Relaxed surfaces of YCuZrS4 (Imma)

Miller indices refer to the conventional cell with roughly a = 7.5 Å, b = 7.6 Å, c = 10.7 Å. A slab's termination, or an adsorbate's site, needn't be the most stable one. Unless it was free, the lattice is the bulk crystal's, which may come from another functional.

A (110) slab (8 Cu, 32 S, 8 Y and 8 Zr atoms), relaxed in r2SCAN with the first 26 atoms held:
56
Lattice="7.5541 0 0 0.0605 15.1081 0 0 0 25.9599" pbc="T T F"
S 5.68 1.717 11.618
Y 3.861 3.708 11.647
S 5.75 5.677 11.587
Zr 3.876 7.485 11.647
S 5.71 9.271 11.618
Y 3.891 11.262 11.647
S 5.78 13.231 11.587
Zr 3.906 15.039 11.647
S 1.972 1.739 11.708
S 2.042 5.698 11.677
S 2.002 9.293 11.708
S 2.072 13.252 11.677
Cu 0.133 5.604 12.98
Cu 0.164 13.158 12.98
Zr 1.999 1.785 14.312
Y 5.776 1.785 14.312
S 3.793 3.612 14.342
S 0.236 7.512 14.283
S 3.83 7.458 14.252
Zr 2.03 9.339 14.312
Y 5.807 9.339 14.312
S 3.823 11.166 14.342
S 3.861 15.012 14.252
S 0.266 15.066 14.283
S 0.199 3.666 14.373
S 0.229 11.22 14.373
S 7.422 7.39 8.592
S 7.57 14.993 8.765
S 3.91 3.956 8.88
S 4.009 11.418 8.88
S 7.53 11.376 8.895
S 7.533 3.78 9.013
Y 1.859 5.655 9.047
Y 1.932 13.179 9.044
Zr 5.837 5.526 9.141
S 3.911 7.42 9.052
S 3.969 14.927 9.1
Zr 5.904 13.242 9.155
Cu 4.77 9.408 9.479
Cu 7.374 9.306 9.795
Cu 7.537 1.753 10.161
Cu 3.876 13.074 15.855
Cu 3.828 5.057 16.157
Cu 3.932 10.213 16.472
S 1.976 1.835 16.832
Zr 0.137 3.69 16.818
Zr 0.15 11.394 16.805
Y 0.151 7.275 16.918
S 1.909 9.384 16.931
Y 0.25 14.966 16.916
S 5.889 5.393 17.045
S 5.91 13.024 16.976
S 6 1.841 17.08
S 5.966 9.446 17.082
S 2.009 12.936 17.234
S 1.918 5.365 17.351

A (011) slab (8 Cu, 32 S, 8 Y and 8 Zr atoms), relaxed in r2SCAN:
56
Lattice="7.5541 0 0 0.168 12.9856 0 0 0 27.7022" pbc="T T F"
Y 0.117 0.005 7.926
S 3.954 4.384 9.138
S 2.117 7.705 9.132
S 5.779 1.081 9.155
S 5.695 7.578 9.233
S 0.222 10.851 9.213
S 1.906 1.053 9.332
Cu 3.837 2.205 9.299
S 7.499 4.194 9.277
Cu 7.662 8.567 9.364
S 3.799 10.848 9.36
Y 1.954 5.46 10.539
Zr 5.671 5.454 10.568
Zr 3.868 8.592 10.608
Y 5.787 11.858 10.844
Zr 7.558 2.261 10.873
Zr 2.079 11.819 10.929
S 7.544 6.5 12.14
S 1.864 3.194 12.205
S 5.685 3.24 12.214
S 3.9 6.515 12.181
S 1.96 9.709 12.243
S 0.04 0.047 12.287
S 5.721 9.631 12.252
S 3.812 12.957 12.313
Cu 3.752 2.164 13.056
Cu 7.584 8.58 13.147
Y 7.573 4.47 13.794
Y 3.903 10.65 13.908
Cu 3.891 6.54 14.555
Cu 0.169 12.957 14.646
S 3.714 2.088 15.416
S 0.109 2.164 15.389
S 1.961 5.412 15.459
S 5.755 5.49 15.45
S 7.575 8.606 15.521
S 2.058 11.927 15.498
S 5.79 11.88 15.489
S 3.932 8.621 15.563
Zr 1.843 3.302 16.773
Zr 3.918 12.86 16.829
Y 5.688 3.262 16.858
Zr 7.607 6.528 17.094
Zr 5.805 9.666 17.134
Y 1.968 9.661 17.163
S 0.123 4.273 18.342
Cu 3.813 6.554 18.338
S 1.847 1.082 18.371
S 3.977 10.927 18.425
Cu 7.639 12.915 18.404
S 5.528 1.054 18.547
S 3.699 4.269 18.489
S 5.78 7.543 18.469
S 1.804 7.416 18.57
S 7.521 10.736 18.564
Y 3.636 2.13 19.776

A (110) slab (4 Cu, 16 S, 4 Y and 4 Zr atoms), relaxed in r2SCAN with the first 14 atoms held:
28
Lattice="7.5541 0 0 -0.0302 7.554 0 0 0 24.6881" pbc="T T F"
S 0.041 0.206 10.347
S 0.081 3.801 10.315
S 3.887 0.184 10.436
Zr 5.761 1.992 10.376
S 3.927 3.779 10.405
Y 5.746 5.769 10.376
Cu 2.019 3.873 11.708
Y 0.138 0.138 13.041
Zr 3.915 0.138 13.041
S 2.121 1.965 13.012
S 5.716 2.019 12.98
S 2.084 5.811 13.101
S 5.678 5.865 13.07
Cu 5.781 3.957 14.373
S 1.72 2.06 7.301
S 5.758 5.526 7.641
S 1.79 5.635 7.687
Y 3.725 3.787 7.764
S 5.762 2.016 7.895
Zr 0.094 3.86 7.853
Cu 1.456 0.154 8.488
Cu 5.785 6.784 15.202
Zr 2.01 5.619 15.514
Y 2.037 2.089 15.634
S 3.802 0.045 15.707
S 0.184 3.992 15.717
S 0.255 7.547 15.838
S 3.846 4.027 15.874

A (001) slab (4 Cu, 16 S, 4 Y and 4 Zr atoms), relaxed in r2SCAN with the first 14 atoms held:
28
Lattice="7.4696 0 0 0 7.6077 0 0 0 24.6832" pbc="T T F"
Cu 0 5.706 10.257
S 0 0.087 11.578
Zr 1.867 1.902 11.629
Zr 5.602 1.902 11.629
S 0 3.717 11.578
S 3.735 0.087 11.681
S 3.735 3.717 11.681
Cu 3.735 5.706 13.002
S 1.908 1.902 14.19
S 5.561 1.902 14.19
Y 0 0 14.305
Y 0 3.804 14.305
S 1.908 5.706 14.421
S 5.561 5.706 14.421
S 1.818 5.706 8.828
S 5.652 5.706 8.828
S 2.059 1.902 9.003
S 5.411 1.902 9.003
Y 3.735 3.99 9.042
Y 3.735 7.421 9.042
Cu 0 1.902 9.386
Cu 3.735 1.902 15.749
Zr 1.936 5.706 16.838
Zr 5.533 5.706 16.838
S 0 4.012 17.035
S 0 7.4 17.035
S 3.735 3.936 17.078
S 3.735 7.476 17.078

A (013) slab (8 Cu, 32 S, 8 Y and 8 Zr atoms), relaxed in r2SCAN with the first 24 atoms held:
56
Lattice="7.4696 0 0 3.7348 12.6043 0 0 0 29.4117" pbc="T T F"
Cu 7.47 12.537 12.07
S 3.735 2.295 12.422
S 7.47 2.338 12.515
S 5.643 8.589 12.611
S 9.296 8.589 12.611
Y 3.735 6.818 13.313
S 1.827 5.047 14.016
S 5.643 5.047 14.016
S 7.47 11.298 14.111
S 3.735 11.342 14.204
Cu 7.47 1.099 14.556
Y 3.735 3.374 14.928
Zr 5.602 9.677 14.928
Zr 9.337 9.677 14.928
Cu 7.47 5.65 15.301
S 7.47 8.011 15.653
S 3.735 8.055 15.746
S 1.827 1.702 15.841
S 5.643 1.702 15.841
Y 7.47 12.535 16.544
S 5.561 10.764 17.246
S 9.378 10.764 17.246
S 7.47 4.41 17.341
S 3.735 4.454 17.435
S 7.47 12.392 7.609
S 3.735 12.384 7.702
Cu 3.735 1.783 8.645
Y 7.47 4.682 8.738
Zr 5.643 10.974 8.711
Zr 9.296 10.974 8.711
S 7.47 9.21 9.085
S 3.735 9.317 9.122
S 1.875 3.024 9.19
S 5.595 3.024 9.19
Y 7.47 1.228 10.041
S 3.735 5.52 10.918
S 5.624 12.041 10.866
S 9.316 12.041 10.866
S 7.47 5.729 11.004
Cu 7.47 8.192 11.226
Zr 1.903 3.994 11.807
Zr 5.567 3.994 11.807
Y 3.735 10.22 11.772
Cu 3.735 11.898 17.828
Cu 3.735 6.788 18.132
Y 7.47 8.976 18.191
Zr 1.831 2.744 18.338
Zr 5.639 2.744 18.338
S 3.735 1.156 18.908
S 7.47 1.15 18.979
S 5.615 7.466 19.151
S 9.324 7.466 19.151
Cu 3.735 4.511 19.737
Y 7.47 5.646 19.719
S 1.797 3.837 20.542
S 5.673 3.837 20.542

A (110) slab (8 Cu, 32 S, 8 Y and 8 Zr atoms), relaxed in r2SCAN:
56
Lattice="7.5541 0 0 -0.0605 15.1081 0 0 0 26.0814" pbc="T T F"
S 1.819 9.581 7.395
S 5.906 12.997 7.548
Y 3.826 11.298 7.764
S 5.87 9.539 7.91
S 1.924 13.158 7.862
Zr 0.209 11.376 8.072
Cu 1.911 8.504 9.346
Cu 1.878 14.675 9.505
S 3.942 3.787 10.139
Y 5.672 13.44 10.218
S 7.516 0.346 10.271
S 3.896 0.274 10.447
S -0.002 3.842 10.411
Y 5.708 5.727 10.426
S 0.021 7.721 10.381
Zr 5.712 9.523 10.373
S 3.91 11.35 10.415
S 3.82 7.766 10.452
S 0.032 11.39 10.53
Zr 5.752 2.206 10.67
Cu 2.059 3.789 11.494
Cu 2.043 11.398 11.786
Y 0.158 0.139 12.994
Zr 3.904 0.095 13.018
S 2.153 1.976 13.025
S 2.102 5.791 12.963
S 5.684 9.569 13.019
S 5.666 13.417 12.956
S 5.697 2.04 13.118
S 5.647 5.855 13.057
Y 0.088 7.691 13.087
Zr 3.896 7.736 13.064
S 2.073 9.522 13.126
S 2.055 13.37 13.063
Cu 5.696 11.541 14.295
Cu 5.74 4.042 14.587
Zr 2.047 5.624 15.412
S 3.979 0.064 15.63
S 3.903 7.557 15.634
S 0.153 11.548 15.552
S 0.224 0.11 15.7
Y 2.092 2.104 15.656
S 0.248 3.989 15.67
S 3.829 11.588 15.666
Zr 2.026 13.415 15.709
S 0.283 7.485 15.811
S 3.857 4.044 15.942
Y 2.067 9.499 15.863
Cu 5.861 8.264 16.577
Cu 5.828 14.435 16.735
Zr -0.025 11.563 18.009
S 5.815 9.78 18.219
S 1.869 13.399 18.171
Y 3.913 11.641 18.318
S 1.833 9.942 18.533
S 5.92 13.358 18.686
